Relaxed structures: Fm-3m Al(111) on P63/mmc Zr2InN(0001)

4 cells of Al(111) on 3 of Zr2InN(0001), with [1-10] along [1-100]; the film is strained by +1.2% and +1.2% in the plane and −0.7% along its normal. The learned potential PET-MAD placed the film on the substrate, for up to three pairs of terminations. DFT then relaxed up to 6 Å on each side of the interface, with the rest of the substrate held and the rest of the film rigid, and the same atoms of each slab alone.

The interface (Al24In6N6Zr12), relaxed in r2SCAN+rVV10:
48
Lattice="0 5.6905 0 -4.9281 -2.8452 0 0 0 40.32" pbc="T T F"
In -3.29 1.886 7.051
In -0.005 1.886 7.051
In -1.647 4.731 7.051
Zr -3.288 -1.897 9.546
Zr -1.645 0.948 9.546
Zr -0.003 3.793 9.546
N -3.286 0 10.768
N 0 0 10.768
N -1.643 2.845 10.768
Zr -1.643 -0.948 12.038
Zr -3.285 1.897 12.038
Zr 0 1.897 12.038
In -3.285 -1.897 14.507
In -1.643 0.948 14.507
In 0 3.794 14.507
Zr -1.644 -0.948 16.984
Zr -3.284 1.896 16.967
Zr -0.001 1.897 16.981
N -3.286 -0.024 18.203
N -0.015 0.008 18.198
N -1.625 2.857 18.202
Zr -4.866 0.98 19.494
Zr -1.695 0.978 19.491
Zr -3.284 3.722 19.497
Al -3.276 1.899 21.875
Al -3.279 -0.74 21.982
Al -0.616 0.396 21.972
Al -0.975 3.21 21.984
Al -4.912 -0.934 24.251
Al -2.438 0.498 24.257
Al -4.908 1.913 24.25
Al -2.45 3.343 24.262
Al -4.089 -2.348 26.562
Al -1.625 -0.925 26.562
Al -4.089 0.497 26.562
Al -1.625 1.92 26.562
Al -3.267 -0.925 28.842
Al -0.803 0.497 28.842
Al -3.267 1.92 28.842
Al -0.803 3.343 28.842
Al -4.909 -0.927 31.119
Al -2.445 0.496 31.119
Al -4.909 1.919 31.119
Al -2.445 3.341 31.119
Al -4.091 -2.345 33.422
Al -1.627 -0.922 33.422
Al -4.091 0.5 33.422
Al -1.627 1.923 33.422

The strained slab of Fm-3m Al(111) alone (Al24), relaxed in r2SCAN+rVV10:
24
Lattice="0 5.6905 0 -4.9281 -2.8452 0 0 0 25.6" pbc="T T F"
Al -3.279 -0.936 7.081
Al -0.815 0.486 7.081
Al -3.279 1.909 7.081
Al -0.815 3.331 7.081
Al -4.923 -0.929 9.384
Al -2.459 0.493 9.384
Al -4.923 1.916 9.384
Al -2.459 3.338 9.384
Al -4.106 -2.348 11.66
Al -1.642 -0.926 11.66
Al -4.106 0.497 11.66
Al -1.642 1.92 11.66
Al -3.285 -0.926 13.94
Al -0.821 0.497 13.94
Al -3.285 1.92 13.94
Al -0.821 3.342 13.94
Al -4.926 -0.927 16.216
Al -2.462 0.496 16.216
Al -4.926 1.918 16.216
Al -2.462 3.341 16.216
Al -4.109 -2.345 18.519
Al -1.645 -0.922 18.519
Al -4.109 0.5 18.519
Al -1.645 1.923 18.519
